Relaxed structures from a DFT study of interstitial O at the perfect 60° dislocation in Si (Fd-3m)

They can include metastable forms and reference structures, such as a clean host or a free molecule. Learned potentials proposed many of the starting structures, and made any amorphous part.

The defect in the dipole's cell (OSi576), relaxed in r2SCAN:
577
Lattice="18.2425 -18.9558 -1.0481 21.6862 18.9558 0.6063 0 0 15.3992" pbc="T T T"
Si 23.814 -0.396 -0.198
Si 25.955 0.441 -0.223
Si 17.626 -2.762 -0.065
Si 19.821 -16.2 0.01
Si 22.108 -15.401 0.023
Si 20.051 -6.721 0.049
Si 22.264 -5.923 0.048
Si 15.477 -3.599 0.005
Si 22.113 -3.557 -0.038
Si 24.323 -2.73 -0.026
Si 15.481 -15.433 0.068
Si 15.636 -13.082 0.135
Si 22.274 -13.032 0.071
Si 24.549 -12.268 0.112
Si 17.842 -12.25 0.089
Si 17.891 -9.891 0.106
Si 24.598 -9.872 0.109
Si 20.102 -9.085 0.082
Si 13.5 -6.835 0.145
Si 26.86 -6.638 0.131
Si 15.641 -5.952 0.086
Si 11.299 -3.18 0.141
Si 13.539 -9.153 0.174
Si 26.854 -9.067 0.169
Si 29.14 -5.798 0.249
Si 11.34 -9.884 0.342
Si 10.892 -0.932 0.33
Si 29.284 -3.371 0.434
Si 9.129 -6.143 0.482
Si 31.645 -2.662 0.459
Si 38.795 -0.424 0.513
Si 32.237 -0.329 0.461
Si 34.507 0.399 0.524
Si 6.914 -6.784 0.604
Si 9.144 -3.857 0.587
Si 34.948 2.733 0.731
Si 4.992 -2.746 0.756
Si 30.791 3.836 0.893
Si 33.023 6.766 0.879
Si 5.435 -0.411 0.969
Si 7.71 0.31 1.038
Si 1.146 0.413 0.974
Si 30.808 6.123 0.999
Si 29.038 0.911 1.129
Si 8.4 2.62 1.133
Si 28.598 9.866 1.14
Si 28.635 3.158 1.332
Si 10.841 3.29 1.341
Si 10.841 5.744 1.297
Si 26.438 6.818 1.333
Si 13.089 9.061 1.318
Si 26.398 9.136 1.307
Si 24.304 13.069 1.35
Si 17.676 5.911 1.432
Si 24.294 5.939 1.39
Si 13.094 6.635 1.36
Si 19.887 6.71 1.429
Si 19.837 9.073 1.402
Si 15.346 9.859 1.379
Si 22.048 9.88 1.376
Si 22.098 12.239 1.397
Si 15.397 12.254 1.381
Si 17.669 13.02 1.418
Si 24.46 15.42 1.419
Si 15.621 2.724 1.493
Si 22.307 2.749 1.535
Si 17.828 3.546 1.511
Si 24.456 3.587 1.464
Si 17.836 15.388 1.469
Si 20.121 16.189 1.477
Si 13.973 -0.459 1.672
Si 20.537 -0.413 1.719
Si 27.192 -0.315 1.732
Si 16.112 0.387 1.659
Si 22.713 0.407 1.723
Si 18.758 -15.399 1.947
Si 18.756 -3.569 1.876
Si 25.558 -3.503 1.943
Si 14.374 -2.809 1.924
Si 20.94 -2.76 1.861
Si 16.521 -16.237 1.972
Si 18.929 -13.038 2.003
Si 21.168 -12.237 1.997
Si 21.221 -9.87 2.006
Si 16.795 -9.099 2.036
Si 23.459 -9.08 2.023
Si 16.738 -6.745 2.011
Si 23.423 -6.7 1.985
Si 18.923 -5.929 1.966
Si 25.659 -5.886 2.027
Si 12.363 -3.909 2.045
Si 14.574 -12.264 2.068
Si 14.611 -9.927 2.096
Si 27.978 -9.922 2.115
Si 12.435 -6.191 2.122
Si 27.804 -2.625 2.108
Si 30.259 -6.659 2.18
Si 10.237 -9.165 2.305
Si 32.545 -5.899 2.272
Si 31.159 0.71 2.268
Si 10.23 -6.864 2.367
Si 32.727 -3.518 2.356
Si 35.039 -2.768 2.382
Si 35.509 -0.429 2.445
Si 8.125 -2.952 2.547
Si 37.775 0.382 2.46
Si 5.866 -5.963 2.552
Si 5.939 -3.637 2.649
Si 33.951 3.611 2.672
Si 10.845 -0.899 2.774
Si 31.746 2.934 2.762
Si 34.054 5.942 2.775
Si 2.19 -0.397 2.9
Si 4.478 0.406 2.938
Si 8.568 -0.67 2.959
Si 4.952 2.743 2.995
Si 29.716 6.826 2.974
Si 29.698 9.129 3.036
Si 7.299 3.465 3.06
Si 7.42 5.856 3.094
Si 27.55 6.048 3.238
Si 9.709 6.598 3.199
Si 11.976 9.877 3.243
Si 25.309 9.937 3.225
Si 12.148 2.624 3.321
Si 14.286 5.876 3.306
Si 16.52 6.69 3.345
Si 23.189 6.73 3.313
Si 16.484 9.069 3.313
Si 23.137 9.085 3.293
Si 18.722 9.859 3.328
Si 18.778 12.227 3.34
Si 25.346 12.262 3.26
Si 21.017 13.031 3.333
Si 25.557 2.795 3.402
Si 14.394 3.493 3.381
Si 21.172 3.559 3.439
Si 27.644 3.722 3.363
Si 21.006 5.918 3.36
Si 21.193 15.391 3.392
Si 23.436 16.221 3.373
Si 12.688 0.305 3.5
Si 18.99 2.748 3.456
Si 17.219 -0.425 3.625
Si 19.381 0.401 3.614
Si 23.926 -0.391 3.668
Si 26.094 0.484 3.654
Si 15.486 -3.603 3.849
Si 22.107 -3.554 3.808
Si 17.632 -2.768 3.79
Si 24.323 -2.74 3.825
Si 19.822 -16.196 3.862
Si 15.465 -15.432 3.903
Si 22.104 -15.394 3.872
Si 22.272 -13.029 3.921
Si 17.84 -12.252 3.936
Si 20.101 -9.085 3.929
Si 20.05 -6.72 3.895
Si 15.64 -5.958 3.94
Si 22.263 -5.922 3.895
Si 11.22 -3 3.854
Si 15.629 -13.078 3.973
Si 24.545 -12.267 3.96
Si 17.889 -9.891 3.955
Si 24.594 -9.874 3.957
Si 26.851 -9.078 4.019
Si 13.512 -6.874 4.049
Si 26.844 -6.654 3.976
Si 29.101 -3.33 4.041
Si 13.543 -9.184 4.054
Si 29.099 -5.778 4.054
Si 11.338 -9.906 4.197
Si 31.529 -2.645 4.216
Si 32.061 -0.304 4.209
Si 9.138 -6.098 4.319
Si 34.405 0.409 4.33
Si 6.924 -6.757 4.445
Si 9.136 -3.799 4.411
Si 38.811 -0.43 4.372
Si 5.017 -2.748 4.623
Si 34.922 2.734 4.563
Si 33.014 6.742 4.737
Si 1.137 0.419 4.821
Si 30.8 3.785 4.77
Si 5.536 -0.423 4.86
Si 30.8 6.083 4.862
Si 7.88 0.288 4.976
Si 8.432 2.625 4.994
Si 28.601 9.89 4.984
Si 26.425 6.859 5.127
Si 26.395 9.169 5.126
Si 10.856 3.296 5.2
Si 10.848 5.745 5.152
Si 24.295 5.946 5.231
Si 13.101 6.624 5.219
Si 13.098 9.043 5.183
Si 15.353 9.848 5.238
Si 22.048 9.882 5.225
Si 15.41 12.237 5.246
Si 22.1 12.242 5.249
Si 24.31 13.065 5.211
Si 15.608 2.724 5.339
Si 28.714 2.986 5.318
Si 24.445 3.591 5.312
Si 17.672 5.907 5.283
Si 19.885 6.707 5.281
Si 19.837 9.072 5.254
Si 17.68 13.01 5.276
Si 17.87 15.375 5.341
Si 24.475 15.419 5.284
Si 20.14 16.183 5.338
Si 22.298 2.755 5.375
Si 17.823 3.54 5.36
Si 13.84 -0.504 5.494
Si 20.546 -0.413 5.547
Si 16.005 0.376 5.492
Si 22.709 0.411 5.533
Si 18.756 -3.572 5.727
Si 20.936 -2.761 5.708
Si 27.25 -0.319 5.655
Si 16.505 -16.233 5.814
Si 18.749 -15.402 5.796
Si 21.164 -12.241 5.849
Si 23.415 -6.705 5.835
Si 18.928 -5.931 5.816
Si 12.29 -3.74 5.808
Si 25.539 -3.509 5.786
Si 14.375 -2.812 5.76
Si 18.924 -13.042 5.853
Si 14.593 -12.277 5.924
Si 21.216 -9.873 5.857
Si 16.8 -9.097 5.887
Si 23.455 -9.085 5.873
Si 16.745 -6.742 5.861
Si 12.387 -6.065 5.938
Si 25.651 -5.891 5.875
Si 27.787 -2.639 5.87
Si 14.629 -9.951 5.955
Si 27.977 -9.919 5.965
Si 30.237 -6.624 6.002
Si 10.24 -9.146 6.145
Si 32.525 -5.875 6.102
Si 32.653 -3.483 6.147
Si 10.222 -6.843 6.206
Si 34.998 -2.758 6.202
Si 31.369 0.655 6.224
Si 35.463 -0.419 6.253
Si 37.751 0.385 6.29
Si 5.884 -5.958 6.408
Si 8.187 -2.952 6.421
Si 29.09 0.885 6.395
Si 5.984 -3.628 6.514
Si 33.998 3.622 6.536
Si 31.81 2.937 6.635
Si 34.072 5.948 6.631
Si 2.172 -0.393 6.732
Si 4.441 0.417 6.749
Si 4.952 2.748 6.837
Si 29.707 6.85 6.814
Si 8.769 -0.727 6.917
Si 7.299 3.479 6.902
Si 7.418 5.866 6.939
Si 29.701 9.149 6.876
Si 9.709 6.603 7.048
Si 27.571 3.896 7.126
Si 27.501 6.178 7.054
Si 23.141 9.092 7.141
Si 11.968 9.898 7.081
Si 25.327 9.912 7.085
Si 25.364 12.249 7.116
Si 12.15 2.591 7.181
Si 25.555 2.803 7.236
Si 14.392 3.478 7.238
Si 14.285 5.861 7.164
Si 21.012 5.918 7.209
Si 16.519 6.681 7.199
Si 23.193 6.742 7.156
Si 16.486 9.059 7.169
Si 18.722 9.853 7.181
Si 18.779 12.22 7.197
Si 21.016 13.025 7.187
Si 23.428 16.224 7.221
Si 18.99 2.748 7.304
Si 21.173 3.558 7.288
Si 21.197 15.384 7.25
Si 17.213 -0.42 7.438
Si 12.751 0.277 7.424
Si 19.388 0.401 7.44
Si 23.815 -0.398 7.499
Si 25.953 0.451 7.473
Si 17.618 -2.762 7.63
Si 19.821 -16.2 7.71
Si 22.107 -15.402 7.723
Si 20.046 -6.723 7.748
Si 22.257 -5.925 7.745
Si 15.472 -3.599 7.702
Si 22.094 -3.56 7.653
Si 24.299 -2.737 7.664
Si 15.48 -15.433 7.767
Si 15.635 -13.082 7.835
Si 22.273 -13.034 7.771
Si 17.841 -12.251 7.788
Si 24.547 -12.271 7.812
Si 17.889 -9.892 7.806
Si 24.593 -9.876 7.809
Si 20.1 -9.086 7.781
Si 13.5 -6.834 7.844
Si 26.842 -6.649 7.822
Si 15.641 -5.951 7.785
Si 29.093 -3.304 7.816
Si 11.299 -3.18 7.841
Si 13.54 -9.152 7.874
Si 26.85 -9.075 7.869
Si 29.095 -5.759 7.893
Si 11.341 -9.882 8.042
Si 10.892 -0.932 8.03
Si 31.539 -2.633 8.063
Si 32.226 -0.323 8.147
Si 9.13 -6.143 8.182
Si 38.795 -0.425 8.215
Si 34.502 0.397 8.219
Si 6.915 -6.784 8.304
Si 9.145 -3.857 8.287
Si 34.946 2.732 8.429
Si 4.995 -2.747 8.458
Si 30.791 3.843 8.593
Si 33.024 6.769 8.579
Si 5.436 -0.411 8.67
Si 7.711 0.31 8.739
Si 1.146 0.412 8.675
Si 30.809 6.129 8.699
Si 29.039 0.92 8.84
Si 8.4 2.619 8.834
Si 28.598 9.867 8.84
Si 28.634 3.168 9.031
Si 10.842 3.288 9.042
Si 10.842 5.742 8.998
Si 26.437 6.821 9.032
Si 13.091 9.054 9.023
Si 26.399 9.138 9.006
Si 24.439 3.613 9.139
Si 17.678 5.909 9.134
Si 24.287 5.957 9.08
Si 13.096 6.629 9.063
Si 19.888 6.709 9.129
Si 19.84 9.071 9.104
Si 15.346 9.858 9.081
Si 22.05 9.878 9.077
Si 22.101 12.237 9.1
Si 15.394 12.253 9.083
Si 17.669 13.019 9.12
Si 24.306 13.068 9.051
Si 24.464 15.419 9.123
Si 15.621 2.722 9.194
Si 22.299 2.755 9.227
Si 17.829 3.544 9.211
Si 17.837 15.387 9.175
Si 20.122 16.188 9.182
Si 13.974 -0.459 9.372
Si 20.524 -0.411 9.411
Si 27.165 -0.279 9.417
Si 16.112 0.386 9.359
Si 22.696 0.412 9.409
Si 18.755 -15.399 9.647
Si 18.743 -3.57 9.57
Si 25.521 -3.498 9.616
Si 14.376 -2.809 9.624
Si 20.921 -2.759 9.55
Si 27.755 -2.601 9.625
Si 16.518 -16.238 9.671
Si 18.927 -13.039 9.703
Si 21.166 -12.238 9.697
Si 21.218 -9.871 9.706
Si 16.794 -9.099 9.736
Si 23.456 -9.081 9.722
Si 16.737 -6.746 9.711
Si 23.416 -6.701 9.683
Si 18.921 -5.929 9.666
Si 25.648 -5.882 9.718
Si 12.364 -3.909 9.746
Si 14.574 -12.264 9.768
Si 14.611 -9.927 9.795
Si 27.974 -9.921 9.813
Si 30.229 -6.622 9.845
Si 12.436 -6.191 9.822
Si 10.238 -9.164 10.006
Si 32.519 -5.881 9.954
Si 32.636 -3.495 10
Si 31.16 0.711 9.966
Si 10.231 -6.864 10.067
Si 34.986 -2.763 10.057
Si 35.499 -0.432 10.141
Si 8.128 -2.952 10.248
Si 37.769 0.38 10.158
Si 5.867 -5.963 10.253
Si 5.942 -3.637 10.351
Si 33.952 3.612 10.37
Si 10.847 -0.899 10.475
Si 31.747 2.935 10.459
Si 34.054 5.942 10.475
Si 2.19 -0.398 10.6
Si 4.478 0.406 10.638
Si 8.569 -0.67 10.659
Si 4.952 2.743 10.695
Si 29.718 6.828 10.676
Si 29.699 9.131 10.737
Si 7.299 3.465 10.761
Si 7.419 5.856 10.794
Si 27.551 6.053 10.939
Si 9.708 6.598 10.899
Si 11.964 9.9 10.925
Si 25.31 9.936 10.926
Si 12.149 2.623 11.022
Si 14.287 5.875 11.009
Si 16.521 6.69 11.046
Si 23.189 6.731 11.015
Si 16.484 9.07 11.014
Si 23.138 9.084 10.995
Si 18.723 9.859 11.028
Si 18.776 12.227 11.041
Si 25.347 12.262 10.961
Si 21.016 13.029 11.034
Si 25.529 2.855 11.076
Si 14.396 3.492 11.084
Si 21.171 3.561 11.139
Si 27.641 3.728 11.064
Si 21.005 5.918 11.06
Si 21.192 15.39 11.095
Si 23.436 16.22 11.075
Si 12.69 0.305 11.201
Si 18.99 2.748 11.157
Si 17.218 -0.425 11.326
Si 19.38 0.401 11.314
Si 26.03 0.565 11.295
Si 23.895 -0.376 11.352
Si 22.082 -3.552 11.492
Si 17.634 -2.768 11.492
Si 24.282 -2.728 11.494
Si 19.82 -16.197 11.561
Si 15.462 -15.433 11.603
Si 22.103 -15.394 11.572
Si 22.271 -13.028 11.62
Si 17.839 -12.252 11.636
Si 20.101 -9.085 11.629
Si 20.051 -6.72 11.596
Si 15.64 -5.958 11.641
Si 22.264 -5.919 11.595
Si 15.487 -3.603 11.55
Si 29.055 -3.311 11.553
Si 11.222 -3 11.556
Si 15.628 -13.079 11.673
Si 24.545 -12.266 11.659
Si 17.888 -9.892 11.655
Si 24.592 -9.873 11.656
Si 26.847 -9.074 11.716
Si 13.513 -6.874 11.749
Si 26.834 -6.648 11.667
Si 29.079 -5.756 11.729
Si 13.543 -9.185 11.754
Si 11.338 -9.908 11.898
Si 31.484 -2.638 11.898
Si 32.054 -0.307 11.906
Si 9.139 -6.098 12.02
Si 34.4 0.407 12.028
Si 6.925 -6.757 12.146
Si 9.138 -3.799 12.112
Si 38.805 -0.431 12.069
Si 5.018 -2.748 12.323
Si 34.919 2.732 12.262
Si 33.014 6.739 12.437
Si 1.133 0.418 12.519
Si 30.801 3.777 12.471
Si 5.537 -0.422 12.56
Si 30.801 6.077 12.563
Si 7.881 0.289 12.676
Si 8.433 2.626 12.694
Si 28.601 9.89 12.685
Si 26.425 6.859 12.829
Si 26.395 9.169 12.827
Si 10.857 3.298 12.9
Si 10.848 5.749 12.852
Si 24.294 5.949 12.937
Si 13.098 6.637 12.913
Si 13.09 9.062 12.871
Si 15.346 9.86 12.931
Si 22.049 9.879 12.928
Si 22.1 12.239 12.95
Si 15.395 12.253 12.933
Si 24.31 13.064 12.911
Si 15.611 2.723 13.041
Si 28.713 2.98 13.018
Si 24.442 3.596 13.021
Si 17.673 5.907 12.984
Si 19.886 6.707 12.983
Si 19.838 9.072 12.954
Si 17.668 13.016 12.969
Si 17.834 15.382 13.022
Si 24.476 15.419 12.984
Si 20.118 16.185 13.029
Si 22.296 2.759 13.076
Si 17.825 3.54 13.062
Si 27.637 -2.5 13.235
Si 13.842 -0.504 13.196
Si 20.545 -0.413 13.249
Si 27.161 -0.2 13.246
Si 16.008 0.375 13.194
Si 22.704 0.416 13.235
Si 18.761 -3.571 13.431
Si 25.483 -3.494 13.439
Si 20.943 -2.759 13.413
Si 16.504 -16.233 13.513
Si 18.748 -15.402 13.495
Si 21.165 -12.24 13.548
Si 23.424 -6.7 13.537
Si 18.93 -5.93 13.517
Si 12.292 -3.74 13.509
Si 14.378 -2.812 13.462
Si 18.924 -13.041 13.552
Si 14.59 -12.28 13.624
Si 21.218 -9.871 13.556
Si 16.8 -9.097 13.587
Si 23.457 -9.081 13.573
Si 16.747 -6.743 13.562
Si 12.388 -6.065 13.638
Si 25.66 -5.878 13.575
Si 14.628 -9.953 13.655
Si 27.976 -9.912 13.662
Si 30.231 -6.6 13.695
Si 10.24 -9.147 13.845
Si 32.522 -5.869 13.8
Si 32.627 -3.479 13.847
Si 10.222 -6.844 13.906
Si 34.979 -2.755 13.897
Si 31.356 0.63 13.928
Si 35.458 -0.418 13.952
Si 37.748 0.385 13.988
Si 5.884 -5.958 14.108
Si 8.187 -2.951 14.12
Si 29.071 0.863 14.077
Si 5.984 -3.628 14.213
Si 33.991 3.614 14.236
Si 31.805 2.917 14.336
Si 34.07 5.942 14.331
Si 2.17 -0.393 14.43
Si 4.439 0.418 14.447
O 28.643 -2.634 14.523
Si 4.952 2.749 14.536
Si 29.707 6.846 14.514
Si 8.769 -0.727 14.616
Si 7.299 3.481 14.601
Si 7.419 5.868 14.639
Si 29.701 9.147 14.576
Si 9.709 6.608 14.747
Si 27.571 3.89 14.828
Si 27.502 6.173 14.754
Si 23.142 9.088 14.845
Si 11.963 9.916 14.773
Si 25.327 9.912 14.786
Si 25.364 12.249 14.816
Si 12.151 2.593 14.88
Si 25.557 2.795 14.946
Si 14.392 3.482 14.936
Si 14.283 5.868 14.859
Si 21.014 5.916 14.911
Si 16.517 6.686 14.896
Si 23.197 6.735 14.866
Si 16.481 9.066 14.863
Si 18.719 9.857 14.878
Si 18.773 12.224 14.89
Si 21.011 13.027 14.883
Si 21.185 15.387 14.941
Si 23.421 16.225 14.915
Si 18.994 2.747 15.007
Si 21.177 3.556 14.994
Si 17.218 -0.42 15.142
Si 12.751 0.278 15.124
Si 19.394 0.4 15.147
